Relaxed structures: Pnma Ca2SiO4(100) on R3m GeTe(11-20)

3 cells of Ca2SiO4(100) on 4 of GeTe(11-20), with [01-1] along [1-10-1]; the film is strained by +2.5% and −1.4% in the plane and −0.5% along its normal. The learned potential PET-MAD placed the film on the substrate, for up to three pairs of terminations. DFT then relaxed up to 6 Å on each side of the interface, with the rest of the substrate held and the rest of the film rigid, and the same atoms of each slab alone.

The interface (48 Ca, 44 Ge, 96 O, 24 Si and 44 Te atoms), relaxed in r2SCAN+rVV10:
256
Lattice="8.639 0 0 0.562 12.0039 0 0 0 57.6" pbc="T T F"
Te 4.105 2.761 6.582
Te 8.424 2.761 6.582
Te 4.386 8.762 6.582
Te 8.705 8.762 6.582
Ge 4.02 0.068 6.851
Ge 8.339 0.068 6.851
Ge 4.301 6.07 6.851
Ge 8.62 6.07 6.851
Ge 2.08 2.937 8.462
Ge 6.399 2.937 8.462
Ge 2.361 8.939 8.462
Ge 6.68 8.939 8.462
Te 2.084 5.783 8.655
Te 6.403 5.783 8.655
Te 2.365 11.785 8.655
Te 6.684 11.785 8.655
Te 4.142 2.795 10.848
Te 8.461 2.795 10.848
Te 4.423 8.796 10.848
Te 8.742 8.796 10.848
Ge 4.233 0.078 10.928
Ge 8.552 0.078 10.928
Ge 4.514 6.08 10.928
Ge 8.833 6.08 10.928
Ge 2.281 2.988 12.912
Ge 6.601 2.988 12.912
Te 2.133 5.795 12.912
Te 6.453 5.795 12.912
Ge 2.562 8.99 12.912
Ge 6.882 8.99 12.912
Te 2.414 11.797 12.912
Te 6.734 11.797 12.912
Te 4.152 2.794 15
Te 8.472 2.794 15
Ge 4.582 5.989 15
Ge 8.901 5.989 15
Te 4.433 8.796 15
Te 8.753 8.796 15
Ge 4.863 11.991 15
Ge 9.182 11.991 15
Ge 2.281 2.988 17.089
Ge 6.601 2.988 17.089
Te 2.133 5.795 17.089
Te 6.453 5.795 17.089
Ge 2.562 8.99 17.089
Ge 6.882 8.99 17.089
Te 2.414 11.797 17.089
Te 6.734 11.797 17.089
Te 4.152 2.794 19.177
Te 8.472 2.794 19.177
Ge 4.582 5.989 19.177
Ge 8.901 5.989 19.177
Te 4.433 8.796 19.177
Te 8.753 8.796 19.177
Ge 4.863 11.991 19.177
Ge 9.182 11.991 19.177
Ge 2.281 2.988 21.265
Ge 6.601 2.988 21.265
Te 2.133 5.795 21.265
Te 6.453 5.795 21.265
Ge 2.562 8.99 21.265
Ge 6.882 8.99 21.265
Te 2.414 11.797 21.265
Te 6.734 11.797 21.265
Ge 4.492 6.099 23.241
Ge 4.242 0.06 23.252
Ge 8.557 0.052 23.271
Te 4.163 2.784 23.332
Te 8.463 2.774 23.342
Ge 8.742 5.966 23.387
Te 4.359 8.787 23.37
Te 8.726 8.783 23.367
Te 2.03 5.77 25.402
Ge 6.796 8.956 25.376
Ge 2.208 2.951 25.489
Ge 6.397 3.058 25.499
Te 6.4 5.838 25.519
Te 6.709 11.83 25.485
Te 2.414 11.732 25.629
Ge 2.343 8.763 25.921
Ge 8.578 6.111 27.181
Ge 8.358 0.135 27.336
Te 8.464 2.817 27.31
Ge 4.081 0.19 27.376
Te 8.556 8.784 27.427
Te 4.134 2.825 27.512
Te 3.902 8.125 28.052
Ge 5.926 6.066 29.486
Ca 1.905 6.35 29.896
Ca 4.828 10.259 30.036
Ca 7.45 2.212 30.131
O 4.246 5.713 30.521
O 0.557 7.958 30.519
O 6.961 9.683 30.533
O 6.264 4.199 30.57
O 0.828 1.631 30.682
O 3.602 11.991 30.661
O 6.691 7.044 31.055
Si 7.741 8.384 31.103
Si 1.625 0.377 31.376
Si 4.828 4.393 31.395
O 3.82 3.191 31.557
O 1.202 11.138 31.698
O 1.161 5.321 31.811
O 6.577 1.248 31.878
O 4.113 9.27 31.911
Ca 4.307 1.094 32.321
Ca 1.627 3.102 32.282
Ca 1.792 9.092 32.263
Ca 7.686 11.038 32.338
Ca 7.523 5.184 32.363
Ca 4.677 7.162 32.426
O 8.077 8.761 32.68
O 2.124 1.013 32.845
O 5.281 5.026 32.837
O 8.012 3.11 33.248
O 2.523 7.099 33.304
Si 7.029 1.811 33.384
Si 1.535 5.816 33.363
Si 4.512 9.831 33.422
O 5.514 11.102 33.353
O 7.701 0.53 34.144
O 5.6 2.094 34.134
O 2.176 4.517 34.116
O 8.724 6.083 34.098
O 5.217 8.536 34.17
O 3.071 10.059 34.16
Ca 1.354 0.046 34.712
Ca 4.441 4.028 34.744
Ca 7.516 8.067 34.761
Ca 5.688 0.055 35.424
Ca 8.755 4.057 35.424
Ca 3.183 8.058 35.424
O 3.397 0.519 36.035
O 1.272 2.066 36.04
O 6.464 4.521 36.035
O 4.338 6.067 36.04
O 0.892 8.522 36.035
O 7.405 10.068 36.04
Si 2.721 1.815 36.783
O 3.724 3.095 36.838
Si 5.788 5.816 36.783
O 6.791 7.096 36.838
Si 8.855 9.818 36.783
O 1.219 11.097 36.838
O 6.383 0.902 37.419
O 0.811 4.904 37.419
O 3.878 8.905 37.419
Ca 8.665 1.102 37.858
Ca 5.879 3.101 37.859
Ca 3.092 5.104 37.858
Ca 8.946 7.102 37.859
Ca 6.159 9.105 37.858
Ca 3.374 11.103 37.859
O 2.309 1.296 38.3
O 5.376 5.297 38.3
O 8.443 9.298 38.3
Si 5.971 0.385 38.937
O 8.035 3.107 38.882
Si 0.399 4.386 38.937
O 2.463 7.108 38.882
Si 3.466 8.387 38.937
O 5.53 11.109 38.882
O 7.42 0.137 39.68
O 5.294 1.682 39.681
O 1.848 4.138 39.68
O 8.361 5.684 39.681
O 4.915 8.139 39.68
O 2.789 9.685 39.681
Ca 3.003 2.146 40.296
Ca 6.07 6.148 40.296
Ca 0.498 10.149 40.296
Ca 7.32 2.148 40.985
Ca 1.748 6.149 40.985
Ca 4.815 10.151 40.985
O 3.099 0.137 41.6
O 0.973 1.682 41.598
O 6.166 4.138 41.6
O 4.04 5.683 41.598
O 0.594 8.139 41.6
O 7.107 9.684 41.598
Si 1.65 0.385 42.343
Si 4.717 4.386 42.343
Si 7.784 8.387 42.343
O 3.716 3.106 42.4
O 6.782 7.107 42.4
O 1.21 11.108 42.4
O 6.63 1.296 42.981
O 1.058 5.297 42.981
O 4.125 9.299 42.981
Ca 4.346 1.099 43.423
Ca 1.559 3.1 43.421
Ca 7.413 5.1 43.423
Ca 4.626 7.101 43.421
Ca 1.841 9.101 43.423
Ca 7.693 11.103 43.421
O 2.062 0.903 43.861
O 5.129 4.904 43.861
O 8.196 8.905 43.861
O 8.044 3.094 44.443
O 2.472 7.095 44.443
O 5.539 11.096 44.443
Si 7.041 1.814 44.498
Si 1.469 5.816 44.498
Si 4.536 9.817 44.498
O 7.716 0.518 45.245
O 5.591 2.064 45.24
O 2.144 4.519 45.245
O 8.658 6.066 45.24
O 5.211 8.521 45.245
O 3.086 10.067 45.24
Ca 1.367 0.056 45.857
Ca 4.434 4.057 45.857
Ca 7.501 8.058 45.857
Ca 5.702 0.063 46.557
Ca 8.769 4.065 46.557
Ca 3.197 8.066 46.557
O 3.409 0.544 47.094
O 1.296 2.089 47.113
O 6.476 4.546 47.094
O 4.363 6.09 47.113
O 0.904 8.547 47.094
O 7.43 10.091 47.113
Si 2.73 1.823 47.848
Si 5.797 5.825 47.848
Si 8.864 9.826 47.848
O 3.721 3.098 48.007
O 6.788 7.099 48.007
O 1.216 11.1 48.007
O 6.468 0.987 48.473
O 0.896 4.989 48.473
O 3.963 8.99 48.473
Ca 8.663 1.184 48.931
Ca 5.982 3.113 48.909
Ca 3.091 5.185 48.931
Ca 0.41 7.114 48.909
Ca 6.158 9.187 48.931
Ca 3.477 11.115 48.909
O 2.3 1.255 49.366
O 5.367 5.257 49.366
O 8.434 9.258 49.366
O 8.095 3.19 49.753
O 2.523 7.191 49.753
O 5.59 11.193 49.753
Si 6.021 0.435 49.986
Si 0.449 4.436 49.986
Si 3.516 8.438 49.986
O 7.456 0.052 50.69
O 5.25 1.719 50.672
O 1.884 4.053 50.69
O 8.317 5.72 50.672
O 4.951 8.055 50.69
O 2.745 9.721 50.672
Ca 3.181 2.331 50.992
Ca 6.248 6.332 50.992
Ca 0.676 10.333 50.992

The strained slab of Pnma Ca2SiO4(100) alone (48 Ca, 96 O and 24 Si atoms), relaxed in r2SCAN+rVV10:
168
Lattice="8.639 0 0 0.562 12.0039 0 0 0 34.56" pbc="T T F"
Ca 7.523 2.321 6.944
Ca 1.95 6.322 6.943
Ca 5.018 10.324 6.943
O 3.161 0.043 7.229
O 0.95 1.706 7.248
O 6.227 4.043 7.23
O 4.017 5.707 7.247
O 0.655 8.045 7.229
O 7.085 9.709 7.247
Si 1.723 0.422 7.934
Si 4.789 4.423 7.935
Si 7.856 8.425 7.934
O 3.797 3.175 8.161
O 6.864 7.176 8.16
O 1.292 11.178 8.16
O 6.639 1.242 8.551
O 1.067 5.244 8.551
O 4.134 9.245 8.551
Ca 4.365 1.171 8.987
Ca 1.687 3.1 9.007
Ca 7.432 5.172 8.987
Ca 4.754 7.102 9.006
Ca 1.86 9.174 8.986
Ca 7.821 11.103 9.006
O 2.17 0.976 9.446
O 5.237 4.978 9.446
O 8.304 8.979 9.446
O 8.063 3.086 9.903
O 2.491 7.087 9.903
O 5.558 11.089 9.903
Si 7.072 1.812 10.068
Si 1.5 5.813 10.068
Si 4.567 9.814 10.068
O 7.753 0.531 10.82
O 5.638 2.078 10.805
O 2.18 4.532 10.82
O 8.705 6.08 10.805
O 5.247 8.534 10.82
O 3.133 10.081 10.805
Ca 1.406 0.054 11.371
Ca 4.473 4.056 11.371
Ca 7.54 8.057 11.371
Ca 5.713 0.044 12.067
Ca 8.78 4.045 12.067
Ca 3.208 8.047 12.067
O 3.422 0.508 12.678
O 1.296 2.054 12.684
O 6.489 4.509 12.678
O 4.363 6.056 12.684
O 0.916 8.511 12.678
O 7.43 10.057 12.684
Si 2.746 1.804 13.426
Si 5.813 5.805 13.426
Si 8.88 9.806 13.426
O 3.749 3.083 13.481
O 6.816 7.085 13.481
O 1.244 11.086 13.481
O 6.408 0.891 14.063
O 0.836 4.892 14.063
O 3.902 8.893 14.063
Ca 0.05 1.091 14.501
Ca 5.904 3.089 14.502
Ca 3.117 5.092 14.501
Ca 0.332 7.091 14.502
Ca 6.184 9.094 14.501
Ca 3.399 11.092 14.502
O 2.334 1.284 14.943
O 5.401 5.285 14.943
O 8.468 9.287 14.943
O 8.059 3.095 15.526
O 2.487 7.097 15.526
O 5.554 11.098 15.526
Si 5.996 0.373 15.581
Si 0.424 4.375 15.581
Si 3.491 8.376 15.581
O 7.445 0.126 16.324
O 5.319 1.671 16.324
O 1.873 4.127 16.324
O 8.386 5.672 16.324
O 4.94 8.128 16.324
O 2.814 9.674 16.324
Ca 3.028 2.135 16.939
Ca 6.095 6.136 16.939
Ca 0.523 10.138 16.939
Ca 7.345 2.137 17.628
Ca 1.773 6.138 17.628
Ca 4.84 10.139 17.628
O 3.124 0.125 18.243
O 0.998 1.67 18.242
O 6.191 4.127 18.243
O 4.065 5.672 18.242
O 0.619 8.128 18.243
O 7.132 9.673 18.242
Si 1.675 0.373 18.987
O 3.74 3.094 19.044
Si 4.742 4.375 18.987
O 6.807 7.096 19.044
Si 7.809 8.376 18.987
O 1.235 11.097 19.044
O 6.655 1.285 19.624
O 1.083 5.286 19.624
O 4.15 9.287 19.624
Ca 4.371 1.087 20.067
Ca 1.584 3.089 20.064
Ca 7.438 5.089 20.067
Ca 4.651 7.09 20.064
Ca 1.866 9.09 20.067
Ca 7.718 11.091 20.064
O 2.087 0.891 20.504
O 5.154 4.893 20.504
O 8.221 8.894 20.504
Si 7.066 1.803 21.142
O 8.069 3.082 21.086
Si 1.494 5.804 21.142
O 2.497 7.084 21.086
Si 4.561 9.806 21.142
O 5.564 11.085 21.086
O 7.741 0.507 21.888
O 5.615 2.053 21.883
O 2.169 4.508 21.888
O 8.682 6.054 21.883
O 5.236 8.509 21.888
O 3.111 10.056 21.883
Ca 1.392 0.044 22.5
Ca 4.459 4.046 22.5
Ca 7.526 8.047 22.5
Ca 5.727 0.052 23.201
Ca 8.794 4.053 23.201
Ca 3.222 8.055 23.201
O 3.434 0.533 23.737
O 6.501 4.534 23.737
O 0.929 8.536 23.737
O 1.321 2.078 23.756
O 4.388 6.079 23.756
O 7.455 10.08 23.756
Si 2.755 1.812 24.491
Si 5.822 5.813 24.491
Si 8.889 9.815 24.491
O 3.746 3.086 24.65
O 6.813 7.088 24.65
O 1.241 11.089 24.65
O 6.493 0.976 25.116
O 0.921 4.977 25.116
O 3.988 8.979 25.116
Ca 8.688 1.173 25.574
Ca 6.007 3.101 25.552
Ca 3.116 5.174 25.574
Ca 0.435 7.103 25.552
Ca 6.183 9.175 25.574
Ca 3.502 11.104 25.552
O 2.325 1.244 26.01
O 5.392 5.245 26.01
O 8.459 9.247 26.01
O 8.12 3.179 26.396
O 2.548 7.18 26.396
O 5.615 11.181 26.396
Si 6.046 0.424 26.629
Si 0.474 4.425 26.629
Si 3.541 8.426 26.629
O 7.481 0.041 27.333
O 5.275 1.708 27.315
O 1.909 4.042 27.333
O 8.342 5.709 27.315
O 4.976 8.043 27.333
O 2.77 9.71 27.315
Ca 3.205 2.319 27.635
Ca 6.272 6.321 27.635
Ca 0.7 10.322 27.635
